Relaxed point defects in RbSiGe2P3 (Pmc21)

Each is one defect in a periodic cell, named by the atoms that it adds and removes. Nearby atoms may have rearranged, and its site needn't be the most stable one. Unless it was free, the lattice is the bulk crystal's, which may come from another functional.

Rb in place of one P atom (Ge16P23Rb9Si8, charge +4), relaxed in r2SCAN:
56
Lattice="7.2439 9.5662 0 7.2439 -9.5662 0 7.2439 0 -10.6442" pbc="T T T"
Si 10.882 -1.29 -10.52
Si 18.096 -1.29 -10.519
Si 14.489 8.26 -10.426
Rb 16.441 -5.851 -9.802
Rb 12.537 -5.849 -9.807
P 7.244 0.769 -9.587
P 11.03 0.663 -9.457
P 17.943 0.659 -9.452
Rb 12.765 3.632 -9.442
Rb 16.214 3.631 -9.435
P 10.77 -3.027 -9.142
P 18.211 -3.03 -9.144
P 14.49 6.613 -8.784
P 14.487 -1.008 -8.553
Ge 12.66 -9.304 -8.184
Ge 9.072 0.261 -8.186
Ge 16.618 -0.257 -7.71
Ge 12.359 -0.245 -7.715
Ge 9.134 -2.128 -7.631
Ge 12.601 7.439 -7.633
Ge 11.582 -2.528 -6.971
Ge 10.158 7.025 -6.971
Rb 14.484 -4.591 -6.726
P 12.657 -7.67 -6.518
P 12.698 1.721 -6.502
P 16.282 1.714 -6.502
P 9.077 1.898 -6.522
Si 10.86 -8.098 -5.165
Si 14.489 1.376 -5.156
Si 7.246 1.462 -5.23
Si 10.874 1.469 -5.168
Rb 9.058 -3.626 -4.33
Rb 12.675 5.94 -4.333
P 7.246 -0.548 -4.245
P 14.489 -0.616 -4.133
P 3.61 -0.545 -4.139
P 10.879 -0.543 -4.139
P 10.87 -6.475 -3.66
P 7.246 3.081 -3.688
P 10.866 3.091 -3.661
P 14.489 3.077 -3.732
Rb 12.58 -3.631 -3.643
Rb 9.154 5.937 -3.645
Ge 5.46 0.096 -2.826
Ge 9.031 0.097 -2.823
Ge 12.701 0.083 -2.739
Ge 16.277 0.082 -2.739
Ge 9.028 -7.021 -2.251
Ge 5.445 2.537 -2.199
Ge 9.048 2.54 -2.198
Ge 12.705 2.544 -2.25
P 5.435 -1.694 -1.219
P 9.055 -1.696 -1.217
P 12.685 -1.648 -1.112
P 9.048 7.916 -1.113
Si 7.244 -1.248 -0.052

Rb in place of one P atom (Ge16P23Rb9Si8, charge -2), loosely relaxed in r2SCAN:
56
Lattice="7.2439 9.5662 0 7.2439 -9.5662 0 7.2439 0 -10.6442" pbc="T T T"
Si 10.76 -1.148 -10.632
Si 14.593 8.418 -10.632
Si 14.485 -1.345 -10.461
Si 18.113 -1.345 -10.461
Rb 12.655 -5.898 -9.438
Rb 16.297 -5.912 -9.436
Rb 12.697 3.667 -9.44
P 14.496 0.6 -9.322
P 18.104 0.6 -9.322
P 7.187 0.676 -9.325
P 10.923 0.676 -9.325
P 10.864 -2.878 -9.092
P 14.49 6.688 -9.093
P 14.48 -3.021 -9.003
P 18.118 -3.023 -9.005
Rb 16.296 3.627 -8.886
Ge 9.054 0.039 -8.01
Ge 16.3 -0.061 -7.938
Ge 5.437 0.001 -7.905
Ge 12.674 0.003 -7.907
Ge 9.055 -2.476 -7.578
Ge 16.301 -2.54 -7.561
Ge 12.646 -2.532 -7.523
Ge 12.708 7.032 -7.524
P 9.055 1.849 -6.453
P 12.639 -7.735 -6.39
P 12.716 1.831 -6.391
P 16.299 1.649 -6.312
Si 7.244 1.509 -5.123
Si 10.867 1.51 -5.123
Si 10.87 -8.244 -4.99
Si 14.484 1.322 -4.99
Rb 9.053 5.956 -4.551
Rb 9.053 -3.651 -4.124
Rb 5.534 -3.605 -4.116
Rb 12.574 -3.604 -4.113
P 3.662 -0.659 -4.058
P 14.447 -0.66 -4.059
P 7.281 -0.5 -4.107
P 10.828 -0.5 -4.109
P 7.24 3.123 -3.565
P 10.871 3.124 -3.565
P 10.783 -6.621 -3.452
P 14.573 2.944 -3.452
Ge 5.433 0.011 -2.722
Ge 12.675 0.011 -2.722
Ge 9.056 0.088 -2.688
Ge 9.053 9.023 -2.17
Ge 5.442 2.466 -2.097
Ge 9.056 2.532 -2.096
Ge 12.671 2.467 -2.098
Ge 9.057 -7.397 -1.948
P 5.451 -1.685 -1.109
P 9.056 -1.685 -1.131
P 12.659 -1.685 -1.109
Rb 9.058 5.803 -1.119

Rb in place of one P atom (Ge16P23Rb9Si8, charge +1, atomic moments summing to 0.5 μB), relaxed in r2SCAN:
56
Lattice="7.2439 9.5662 0 7.2439 -9.5662 0 7.2439 0 -10.6442" pbc="T T T"
Si 10.838 -1.344 -10.543
Si 18.045 -1.432 -10.394
Si 14.471 8.196 -10.432
Si 14.279 -1.396 -10.33
Rb 16.46 -5.919 -9.751
Rb 12.644 -6.022 -9.65
P 7.259 0.596 -9.367
P 10.875 0.614 -9.443
P 18.107 0.566 -9.39
P 14.541 0.655 -9.419
Rb 12.793 3.665 -9.359
Rb 16.358 3.653 -9.411
P 10.995 -3.041 -9.139
P 14.622 6.529 -8.971
P 18.143 -3.053 -8.859
Ge 13.16 -2.459 -8.243
Ge 12.711 0.001 -8.077
Ge 9.097 -0.076 -8.03
Ge 16.319 -0.044 -7.969
Ge 12.681 9.5 -7.997
Ge 9.241 -2.541 -7.505
Ge 12.79 7.037 -7.459
Ge 16.745 -2.325 -7.076
Rb 14.658 -4.997 -6.579
P 12.657 -7.835 -6.466
P 9.04 1.676 -6.457
P 16.244 1.784 -6.487
P 12.598 1.687 -6.449
Si 10.811 -8.114 -5.161
Si 14.436 1.392 -5.169
Si 10.809 1.346 -5.094
Si 7.218 1.366 -5.115
Rb 8.933 -3.601 -4.179
Rb 12.585 5.962 -4.187
P 14.438 -0.577 -4.088
P 3.575 -0.519 -4.101
P 7.193 -0.577 -4.035
P 10.793 -0.608 -3.981
Rb 12.564 -3.553 -3.85
P 10.824 -6.446 -3.695
P 14.405 3.078 -3.729
Rb 9.12 5.972 -3.689
P 7.218 3.036 -3.602
P 10.798 3.019 -3.63
Ge 5.371 0.116 -2.697
Ge 16.245 0.114 -2.72
Ge 8.968 -0.009 -2.555
Ge 12.645 0.052 -2.649
Ge 8.978 -6.977 -2.272
Ge 12.65 2.541 -2.209
Ge 5.351 2.577 -2.159
Ge 9.017 2.51 -2.102
P 5.384 -1.674 -1.208
P 8.995 7.935 -1.151
P 12.628 -1.72 -1.074
P 8.921 -1.837 -0.985

Rb in place of one P atom (Ge16P23Rb9Si8, charge +3, atomic moments summing to 0.4 μB), relaxed in r2SCAN:
56
Lattice="7.2439 9.5662 0 7.2439 -9.5662 0 7.2439 0 -10.6442" pbc="T T T"
Si 10.902 -1.367 -10.506
Si 18.074 -1.366 -10.505
Si 14.488 8.204 -10.439
Rb 12.54 -5.949 -9.689
Rb 16.433 -5.949 -9.688
P 7.244 0.713 -9.59
P 10.982 0.618 -9.463
P 17.993 0.618 -9.462
Rb 12.771 3.563 -9.427
Rb 16.203 3.562 -9.428
P 10.834 -3.061 -9.059
P 18.14 -3.06 -9.06
P 14.489 0.038 -8.924
P 14.487 6.573 -8.793
Ge 12.676 -9.338 -8.169
Ge 9.055 0.227 -8.169
Ge 12.403 -0.167 -7.737
Ge 16.574 -0.167 -7.735
Ge 12.609 7.41 -7.653
Rb 14.491 -3.255 -7.618
Ge 9.121 -2.158 -7.649
Ge 11.474 -2.406 -6.806
Ge 10.259 7.159 -6.804
P 12.672 -7.7 -6.494
P 12.668 1.773 -6.457
P 16.31 1.773 -6.455
P 9.065 1.867 -6.494
Si 7.247 1.42 -5.192
Si 14.489 1.374 -5.154
Si 10.873 -8.118 -5.133
Si 10.863 1.448 -5.132
Rb 9.064 -3.693 -4.284
Rb 12.672 5.874 -4.287
P 14.491 -0.653 -4.168
P 3.607 -0.594 -4.169
P 7.247 -0.616 -4.222
P 10.886 -0.594 -4.169
Rb 12.656 -3.741 -3.727
P 14.486 3.016 -3.664
Rb 9.08 5.825 -3.727
P 10.88 -6.543 -3.577
P 7.248 2.995 -3.616
P 10.856 3.023 -3.576
Ge 5.444 -0.025 -2.789
Ge 9.05 -0.024 -2.789
Ge 12.696 -0.009 -2.749
Ge 16.285 -0.01 -2.748
Ge 9.031 -7.121 -2.195
Ge 12.703 2.445 -2.19
Ge 5.459 2.407 -2.139
Ge 9.034 2.407 -2.136
P 5.441 -1.81 -1.201
P 9.05 -1.809 -1.203
P 12.673 -1.742 -1.109
P 9.059 7.823 -1.108
Si 7.246 -0.949 -0.226

Rb in place of one P atom (Ge16P23Rb9Si8, charge -1, atomic moments summing to 0.5 μB), relaxed in r2SCAN:
56
Lattice="7.2439 9.5662 0 7.2439 -9.5662 0 7.2439 0 -10.6442" pbc="T T T"
Si 14.505 -1.346 -10.454
Si 18.093 -1.347 -10.455
Rb 12.644 -5.892 -9.428
Rb 16.298 -5.877 -9.399
Rb 12.708 3.674 -9.429
P 14.498 0.604 -9.329
P 18.1 0.602 -9.329
P 7.182 0.711 -9.337
P 10.928 0.71 -9.336
P 10.839 -2.859 -9.159
P 14.514 6.707 -9.159
P 14.473 -3.021 -9.002
P 18.123 -3.022 -9.003
Rb 16.297 3.628 -8.869
Ge 9.055 0.05 -8.032
Ge 16.299 -0.06 -7.94
Ge 5.435 -0.011 -7.927
Ge 12.675 -0.011 -7.926
Ge 9.055 -2.462 -7.624
Ge 12.609 -2.533 -7.565
Ge 16.299 -2.526 -7.568
Ge 12.743 7.033 -7.565
P 9.055 1.841 -6.458
P 12.611 -7.8 -6.36
P 12.742 1.767 -6.359
P 16.3 1.625 -6.289
Si 7.246 1.485 -5.121
Si 10.864 1.484 -5.12
Si 10.847 -8.295 -4.953
Si 14.508 1.273 -4.954
Rb 9.054 5.837 -4.62
Rb 9.054 -3.661 -4.152
Rb 12.58 -3.613 -4.151
Rb 12.774 5.953 -4.152
P 7.289 -0.522 -4.115
P 10.824 -0.522 -4.113
P 3.602 -0.685 -3.916
P 14.511 -0.684 -3.918
P 7.237 3.101 -3.566
P 10.872 3.101 -3.566
P 10.802 -6.628 -3.46
P 14.554 2.939 -3.461
Ge 5.468 0.014 -2.711
Ge 12.647 0.014 -2.712
Ge 9.055 0.072 -2.681
Ge 5.451 2.464 -2.085
Ge 9.056 2.519 -2.097
Ge 12.661 2.464 -2.087
Ge 1.811 -0.329 -2.005
Ge 9.055 -7.233 -1.926
Rb 9.055 5.834 -1.212
P 5.487 -1.695 -1.123
P 9.055 -1.704 -1.135
P 12.623 -1.694 -1.124
Si 3.593 -1.105 -0.023
Si 7.273 8.462 -0.023

Ge in place of one Rb atom (Ge17P24Rb7Si8, charge +1), relaxed in r2SCAN:
56
Lattice="7.2439 9.5662 0 7.2439 -9.5662 0 7.2439 0 -10.6442" pbc="T T T"
Si 10.846 -1.507 -10.488
Si 14.494 8.058 -10.489
Si 14.481 -1.325 -10.41
Si 18.102 -1.322 -10.408
Ge 9.047 2.286 -10.15
Rb 16.288 3.704 -9.481
Rb 13.075 -5.821 -9.379
P 7.377 0.498 -9.428
P 10.723 0.502 -9.428
P 14.469 0.725 -9.449
P 18.113 0.728 -9.447
Rb 12.26 3.742 -9.376
P 10.89 -3.048 -8.897
P 14.504 -2.901 -8.855
P 18.079 -2.897 -8.851
P 14.448 6.515 -8.899
Ge 12.651 -9.427 -8.022
Ge 12.69 0.133 -8.022
Ge 16.29 0.122 -8.014
Ge 9.051 -0.138 -7.853
Ge 9.046 -2.632 -7.416
Ge 12.671 -2.342 -7.444
Ge 16.289 -2.315 -7.399
Ge 12.673 7.23 -7.445
P 12.671 -7.693 -6.401
P 9.051 1.768 -6.442
P 12.668 1.87 -6.403
P 16.293 1.872 -6.396
Si 10.851 -8.137 -5.081
Si 7.241 1.424 -5.093
Si 10.858 1.424 -5.091
Si 14.489 1.429 -5.085
Rb 12.625 -3.675 -4.162
P 3.67 -0.633 -4.161
P 14.424 -0.633 -4.167
Rb 9.046 5.828 -4.246
Rb 12.717 5.889 -4.164
P 7.255 -0.582 -4.078
P 10.842 -0.582 -4.074
Rb 9.048 -3.657 -3.969
P 7.218 3.042 -3.559
P 10.877 3.044 -3.559
P 10.842 -6.591 -3.425
P 14.499 2.971 -3.426
Ge 9.045 9.337 -2.8
Ge 5.436 -0.018 -2.677
Ge 12.663 -0.017 -2.677
Ge 9.047 0.062 -2.656
Ge 9.049 -7.445 -2.141
Ge 9.048 2.527 -2.1
Ge 5.473 2.42 -2.032
Ge 12.622 2.421 -2.034
P 9.049 7.636 -1.172
P 5.451 -1.791 -1.116
P 12.642 -1.79 -1.115
P 9.048 -1.701 -1.085

Ge in place of one Rb atom (Ge17P24Rb7Si8, charge +3), loosely relaxed in r2SCAN:
56
Lattice="7.2439 9.5662 0 7.2439 -9.5662 0 7.2439 0 -10.6442" pbc="T T T"
Ge 16.3 -3.973 -10.366
Si 10.889 -1.475 -10.392
Si 14.457 -1.18 -10.417
Si 18.142 -1.179 -10.417
Si 14.467 8.095 -10.393
Rb 16.295 3.731 -9.539
Rb 13.154 -5.884 -9.353
P 10.857 0.549 -9.414
P 7.258 0.552 -9.412
P 14.432 0.785 -9.377
P 18.165 0.786 -9.376
Rb 12.197 3.684 -9.352
P 10.9 -3.105 -8.884
P 14.621 -2.803 -8.898
P 17.979 -2.8 -8.898
P 14.459 6.466 -8.884
Ge 9.058 -0.037 -8.005
Ge 12.674 -0.02 -7.987
Ge 16.298 0.212 -8.012
Ge 12.682 9.551 -7.987
Ge 9.059 -2.501 -7.444
Ge 12.681 -2.544 -7.409
Ge 12.676 7.028 -7.414
Ge 16.3 -2.187 -7.32
P 9.058 1.748 -6.454
P 12.669 -7.822 -6.386
P 12.684 1.741 -6.388
P 16.3 1.886 -6.337
Si 10.859 -8.209 -5.065
Si 7.261 1.322 -5.119
Si 10.851 1.322 -5.116
Si 14.496 1.356 -5.066
Rb 9.052 5.713 -4.261
Rb 9.054 -3.783 -4.242
P 7.214 -0.73 -4.174
P 10.897 -0.731 -4.172
P 3.634 -0.688 -4.102
P 14.476 -0.688 -4.103
Rb 12.723 -3.754 -4.037
Rb 12.629 5.812 -4.037
P 10.921 -6.578 -3.474
P 7.267 2.898 -3.533
P 10.842 2.901 -3.533
P 14.436 2.986 -3.474
Ge 9.055 -0.148 -2.829
Ge 5.454 -0.122 -2.697
Ge 12.657 -0.122 -2.695
Ge 9.054 9.262 -2.689
Ge 9.057 -7.419 -2.39
Ge 5.507 2.302 -2.056
Ge 9.055 2.29 -2.071
Ge 12.604 2.302 -2.059
P 5.48 -1.825 -1.07
P 12.631 -1.825 -1.068
P 9.056 -1.699 -0.985
P 9.056 7.631 -1.047

Ge in place of one Rb atom (Ge17P24Rb7Si8, charge -1), relaxed in r2SCAN:
56
Lattice="7.2439 9.5662 0 7.2439 -9.5662 0 7.2439 0 -10.6442" pbc="T T T"
Si 10.851 -1.423 -10.458
Si 14.513 8.149 -10.461
Si 14.497 -1.34 -10.393
Si 18.114 -1.326 -10.394
Ge 9.055 2.21 -10.291
P 7.353 0.62 -9.496
P 10.778 0.612 -9.488
P 14.475 0.659 -9.355
P 18.124 0.675 -9.361
Rb 16.28 3.689 -9.417
Rb 13.076 -5.875 -9.348
Rb 12.259 3.693 -9.321
P 10.888 -3.015 -8.9
P 14.53 -2.981 -8.902
P 18.092 -2.96 -8.897
P 14.475 6.564 -8.896
Ge 12.669 -9.522 -7.992
Ge 9.062 0.012 -7.967
Ge 12.694 0.011 -7.985
Ge 16.303 0.033 -7.984
Ge 9.063 -2.479 -7.437
Ge 12.732 -2.457 -7.427
Ge 16.308 -2.421 -7.436
Ge 12.641 7.146 -7.426
P 12.674 -7.748 -6.417
P 9.056 1.824 -6.43
P 12.68 1.795 -6.422
P 16.298 1.809 -6.408
Si 10.88 -8.144 -5.108
Si 10.867 1.448 -5.101
Si 14.472 1.416 -5.111
Si 7.242 1.454 -5.098
Rb 9.041 5.888 -4.208
Rb 12.634 -3.626 -4.1
P 3.673 -0.604 -4.12
P 14.437 -0.608 -4.12
Rb 12.697 5.945 -4.114
Rb 9.045 -3.613 -4.019
P 7.258 -0.537 -4.048
P 10.853 -0.54 -4.047
P 7.218 3.073 -3.558
P 10.884 3.071 -3.567
P 10.87 -6.543 -3.535
P 14.471 3.025 -3.549
Ge 9.054 9.466 -2.763
Ge 5.437 0.029 -2.646
Ge 12.676 0.032 -2.65
Ge 9.056 0.093 -2.636
Ge 9.043 -7.26 -2.21
Ge 5.442 2.491 -2.055
Ge 12.661 2.494 -2.065
Ge 9.056 2.566 -2.103
P 9.059 7.724 -1.164
P 5.458 -1.754 -1.096
P 9.062 -1.681 -1.084
P 12.661 -1.746 -1.097

Ge in place of one Rb atom (Ge17P24Rb7Si8, charge -3), loosely relaxed in r2SCAN:
56
Lattice="7.2439 9.5662 0 7.2439 -9.5662 0 7.2439 0 -10.6442" pbc="T T T"
Ge 16.019 -7.155 -10.475
Si 18.091 -1.385 -10.389
Si 10.794 -1.33 -10.439
Si 14.462 -1.335 -10.393
Si 14.47 8.124 -10.437
P 10.565 0.797 -9.667
P 7.183 0.578 -9.452
Rb 16.294 3.618 -9.381
Rb 12.989 -5.94 -9.271
P 14.433 0.598 -9.282
P 18.128 0.554 -9.269
Rb 12.251 3.586 -9.338
P 18.047 -3.083 -8.959
P 14.491 -3.046 -8.975
P 10.867 -2.998 -8.924
P 14.46 6.494 -8.904
Ge 9.021 0.058 -8.054
Ge 12.554 -0.081 -7.979
Ge 16.261 -0.078 -7.942
Ge 12.681 9.411 -7.89
Ge 16.261 -2.568 -7.483
Ge 9.049 -2.428 -7.469
Ge 12.732 -2.58 -7.436
Ge 12.581 6.927 -7.427
P 12.685 -7.851 -6.414
P 12.702 1.733 -6.417
P 16.315 1.726 -6.397
P 9.078 1.812 -6.439
Si 10.912 -8.178 -5.107
Si 7.273 1.446 -5.106
Si 14.48 1.424 -5.094
Si 10.888 1.45 -5.106
Rb 9.12 5.905 -4.214
Rb 9.128 -3.596 -4.051
Rb 12.723 -3.605 -4.103
P 3.683 -0.613 -4.067
P 14.461 -0.588 -4.075
Rb 5.512 -3.606 -4.023
P 7.286 -0.526 -4.021
P 10.885 -0.518 -4.005
P 10.949 -6.521 -3.63
P 7.27 3.086 -3.588
P 10.922 3.071 -3.566
P 14.531 3.046 -3.543
Ge 9.057 9.502 -2.706
Ge 5.449 0.061 -2.637
Ge 9.081 0.11 -2.617
Ge 12.715 0.06 -2.607
Ge 9.101 -7.215 -2.202
Ge 5.473 2.538 -2.106
Ge 9.096 2.587 -2.116
Ge 12.753 2.529 -2.025
P 9.03 7.718 -1.154
P 12.637 -1.761 -1.1
P 5.407 -1.697 -1.079
P 9.028 -1.675 -1.085

Ge in place of one Rb atom (Ge17P24Rb7Si8, charge +2, atomic moments summing to 0.5 μB), relaxed in r2SCAN:
56
Lattice="7.2439 9.5662 0 7.2439 -9.5662 0 7.2439 0 -10.6442" pbc="T T T"
Ge 16.3 -3.981 -10.41
Si 10.878 -1.488 -10.407
Si 14.451 -1.197 -10.422
Si 18.147 -1.197 -10.421
Si 14.477 8.08 -10.409
Rb 16.297 3.695 -9.523
Rb 13.16 -5.913 -9.37
P 7.255 0.521 -9.409
P 10.855 0.52 -9.408
P 14.438 0.754 -9.367
P 18.158 0.753 -9.365
Rb 12.192 3.653 -9.369
P 10.884 -3.122 -8.897
P 14.617 -2.831 -8.916
P 17.982 -2.831 -8.915
P 14.473 6.446 -8.899
Ge 9.055 -0.075 -8.003
Ge 12.67 -0.044 -7.984
Ge 16.297 0.178 -7.992
Ge 12.684 9.523 -7.984
Ge 12.671 -2.569 -7.43
Ge 9.057 -2.539 -7.43
Ge 12.686 6.997 -7.432
Ge 16.298 -2.232 -7.332
P 9.056 1.719 -6.464
P 12.675 -7.842 -6.405
P 12.679 1.724 -6.405
P 16.3 1.873 -6.35
Si 10.864 -8.2 -5.067
Si 7.26 1.323 -5.126
Si 10.851 1.322 -5.126
Si 14.492 1.366 -5.07
Rb 9.056 -3.791 -4.232
P 7.21 -0.717 -4.158
P 10.901 -0.717 -4.156
Rb 9.055 5.755 -4.218
P 3.628 -0.658 -4.075
P 14.487 -0.658 -4.077
Rb 12.724 -3.745 -4.023
Rb 12.63 5.821 -4.025
P 7.265 2.905 -3.551
P 10.847 2.905 -3.551
P 10.921 -6.584 -3.497
P 14.432 2.983 -3.502
Ge 9.055 -0.129 -2.825
Ge 5.453 -0.065 -2.683
Ge 12.662 -0.066 -2.685
Ge 9.058 9.37 -2.653
Ge 9.052 -7.302 -2.245
Ge 9.057 2.317 -2.088
Ge 5.5 2.367 -2.042
Ge 12.613 2.365 -2.045
P 5.473 -1.81 -1.086
P 12.637 -1.808 -1.086
P 9.057 7.644 -1.078
P 9.056 -1.694 -0.992

Ge in place of one Rb atom (Ge17P24Rb7Si8, charge -2, atomic moments summing to 0.4 μB), loosely relaxed in r2SCAN:
56
Lattice="7.2439 9.5662 0 7.2439 -9.5662 0 7.2439 0 -10.6442" pbc="T T T"
Si 10.831 -1.399 -10.44
Si 14.479 -1.35 -10.387
Si 18.1 -1.359 -10.389
Ge 9.022 2.39 -10.397
Si 14.492 8.151 -10.433
P 7.309 0.64 -9.504
P 10.741 0.667 -9.533
Rb 16.296 3.648 -9.398
Rb 13.061 -5.923 -9.325
P 14.457 0.621 -9.32
P 18.13 0.609 -9.315
Rb 12.267 3.637 -9.334
P 10.869 -3.023 -8.9
P 14.507 -3.026 -8.933
P 18.062 -3.033 -8.932
P 14.465 6.526 -8.896
Ge 9.043 0.032 -8.019
Ge 12.638 -0.049 -7.973
Ge 16.289 -0.028 -7.964
Ge 12.692 9.495 -7.956
Ge 16.284 -2.496 -7.461
Ge 9.046 -2.455 -7.445
Ge 12.729 -2.528 -7.429
Ge 12.6 7.016 -7.426
P 12.667 -7.819 -6.422
P 9.05 1.809 -6.438
P 12.68 1.757 -6.422
P 16.293 1.763 -6.408
Si 10.881 -8.167 -5.111
Si 7.241 1.438 -5.105
Si 10.864 1.439 -5.108
Si 14.463 1.403 -5.11
Rb 9.06 5.887 -4.209
Rb 12.653 -3.627 -4.093
P 3.665 -0.616 -4.097
P 14.437 -0.614 -4.098
Rb 12.71 5.939 -4.069
Rb 9.059 -3.617 -4.035
P 7.254 -0.542 -4.032
P 10.85 -0.54 -4.034
P 10.878 -6.547 -3.568
P 14.48 3.017 -3.556
P 7.226 3.064 -3.571
P 10.887 3.063 -3.572
Ge 9.05 9.474 -2.733
Ge 5.427 0.031 -2.635
Ge 12.676 0.028 -2.634
Ge 9.052 0.091 -2.624
Ge 9.058 -7.248 -2.194
Ge 5.435 2.5 -2.071
Ge 12.675 2.497 -2.063
Ge 9.059 2.567 -2.108
P 12.654 -1.758 -1.09
P 5.435 -1.746 -1.085
P 9.044 -1.69 -1.083
P 9.041 7.72 -1.146

Ge in place of one Si atom (Ge17P24Rb8Si7, charge -2), loosely relaxed in r2SCAN:
56
Lattice="7.2439 9.5662 0 7.2439 -9.5662 0 7.2439 0 -10.6442" pbc="T T T"
Si 10.876 -1.418 -10.457
Si 18.097 -1.417 -10.458
Si 14.487 8.172 -10.462
Rb 12.691 -5.909 -9.427
Rb 16.276 -5.91 -9.428
P 7.243 0.574 -9.372
P 10.876 0.554 -9.37
P 18.097 0.554 -9.371
Rb 12.655 3.624 -9.425
Rb 16.312 3.624 -9.425
P 14.486 0.733 -9.082
P 14.483 -3.059 -8.981
P 14.486 6.527 -8.95
P 10.864 -3.061 -8.932
P 18.108 -3.06 -8.934
Ge 9.065 -0.048 -7.981
Ge 12.664 9.518 -7.982
Ge 12.665 -0.129 -7.894
Ge 16.308 -0.13 -7.897
Ge 12.745 -2.675 -7.465
Ge 16.226 -2.676 -7.468
Ge 9.057 -2.535 -7.463
Ge 12.672 7.03 -7.464
P 12.668 1.798 -6.461
P 16.307 1.795 -6.461
P 12.67 -7.807 -6.444
P 9.06 1.76 -6.444
Si 10.841 -8.107 -5.115
Si 7.243 1.408 -5.122
Si 10.89 1.462 -5.115
Si 14.487 1.468 -5.143
P 3.563 -0.554 -4.155
P 10.923 -0.552 -4.156
Rb 9.067 -3.598 -4.091
Rb 12.689 -3.617 -4.102
P 7.244 -0.592 -4.115
P 14.487 -0.53 -4.083
Rb 9.038 5.948 -4.105
Rb 12.662 5.969 -4.093
P 10.873 -6.49 -3.586
P 7.243 3.019 -3.578
P 10.857 3.076 -3.583
P 14.488 3.083 -3.603
Ge 9.058 -9.515 -2.687
Ge 5.389 -0.015 -2.719
Ge 9.098 -0.014 -2.72
Ge 12.673 0.052 -2.687
Ge 9.057 -7.036 -2.132
Ge 5.44 2.433 -2.12
Ge 9.044 2.431 -2.118
Ge 12.677 2.53 -2.132
P 5.4 -1.759 -1.131
P 9.082 -1.755 -1.13
P 12.677 -1.74 -1.132
P 9.052 7.825 -1.132
Ge 7.239 -0.315 -0.52

Ge in place of one P atom (Ge17P23Rb8Si8, charge +1), relaxed in r2SCAN:
56
Lattice="7.2439 9.5662 0 7.2439 -9.5662 0 7.2439 0 -10.6442" pbc="T T T"
Si 14.513 -1.416 -10.436
Si 18.088 -1.415 -10.436
Si 11.026 -1.455 -10.338
Si 14.333 8.11 -10.339
Rb 12.686 -5.946 -9.453
Rb 12.669 3.621 -9.453
Rb 16.298 -5.955 -9.436
P 14.493 0.57 -9.381
P 18.112 0.571 -9.382
Rb 16.301 3.599 -9.405
P 7.23 0.541 -9.34
P 10.884 0.541 -9.337
P 10.883 -3.101 -8.864
P 14.494 -3.061 -8.933
P 18.106 -3.058 -8.932
P 14.476 6.466 -8.862
Ge 9.056 -0.08 -7.954
Ge 16.304 -0.046 -7.984
Ge 12.715 -0.042 -7.932
Ge 12.645 9.526 -7.932
Ge 16.3 -2.522 -7.466
Ge 9.059 -2.541 -7.416
Ge 12.721 -2.53 -7.423
Ge 12.637 7.039 -7.423
P 12.693 -7.761 -6.462
P 12.663 1.803 -6.461
P 16.301 1.763 -6.456
P 9.057 1.746 -6.448
Si 10.885 -8.124 -5.146
Si 7.243 1.423 -5.118
Si 10.869 1.423 -5.115
Si 14.472 1.442 -5.147
P 3.687 -0.586 -4.172
P 14.427 -0.586 -4.174
Rb 9.056 5.902 -4.232
Rb 12.648 -3.65 -4.102
Rb 9.055 -3.628 -4.083
P 7.249 -0.564 -4.065
P 10.866 -0.563 -4.062
Rb 12.708 5.915 -4.102
P 10.867 -6.53 -3.59
P 14.489 3.035 -3.589
P 7.244 3.056 -3.601
P 10.873 3.057 -3.6
Ge 16.3 -0.008 -2.919
Ge 5.435 0.032 -2.661
Ge 12.683 0.033 -2.662
Ge 9.056 0.058 -2.652
Ge 9.056 -7.099 -2.158
Ge 5.439 2.511 -2.125
Ge 9.059 2.542 -2.126
Ge 12.676 2.51 -2.12
P 5.486 -1.785 -1.124
P 9.057 -1.753 -1.124
P 12.627 -1.784 -1.125
Ge 1.814 -1.278 -0.937

Ge in place of one P atom (Ge17P23Rb8Si8, charge +3, atomic moments summing to 1 μB), relaxed in r2SCAN:
56
Lattice="7.2439 9.5662 0 7.2439 -9.5662 0 7.2439 0 -10.6442" pbc="T T T"
Si 14.487 8.13 -10.51
Si 10.883 -1.404 -10.411
Si 14.49 -1.399 -10.394
Si 18.094 -1.404 -10.416
Ge 7.248 0.841 -9.704
Rb 12.627 -5.7 -9.607
Rb 16.359 -5.718 -9.538
P 14.492 0.639 -9.399
P 10.96 0.661 -9.443
P 18.016 0.663 -9.45
Rb 12.695 3.694 -9.438
Rb 16.284 3.69 -9.424
P 10.879 -2.966 -8.791
P 14.49 -2.972 -8.81
P 18.102 -2.964 -8.796
P 14.49 6.593 -8.849
Ge 12.656 -9.175 -8.126
Ge 9.077 0.381 -8.119
Ge 12.712 0.071 -7.969
Ge 16.27 0.068 -7.967
Ge 12.677 7.522 -7.661
Ge 9.058 -2.053 -7.642
Ge 12.71 -2.364 -7.343
Ge 16.273 -2.368 -7.336
P 12.651 -7.64 -6.355
P 12.693 1.818 -6.357
P 16.285 1.819 -6.355
P 9.077 1.921 -6.353
Si 10.854 -8.182 -5.052
Si 7.241 1.403 -5.086
Si 10.878 1.384 -5.055
Si 14.489 1.353 -5.04
Rb 12.675 -3.815 -4.155
Rb 9.062 -3.741 -4.169
Rb 12.662 5.824 -4.227
P 3.66 -0.687 -4.144
P 7.244 -0.657 -4.128
P 10.831 -0.688 -4.149
P 14.489 -0.727 -4.145
Rb 9.048 5.759 -4.122
P 7.24 2.963 -3.492
P 10.858 -6.62 -3.43
P 10.872 2.947 -3.437
P 14.487 2.935 -3.415
Ge 12.664 -0.255 -2.732
Ge 5.44 -0.113 -2.681
Ge 9.05 -0.108 -2.687
Ge 9.071 9.315 -2.73
Ge 9.05 -7.419 -2.115
Ge 12.677 2.145 -2.121
Ge 5.459 2.319 -2.044
Ge 9.027 2.324 -2.048
P 12.632 -1.952 -1.1
P 5.451 -1.863 -1.073
P 9.038 -1.854 -1.08
P 9.1 7.619 -1.097
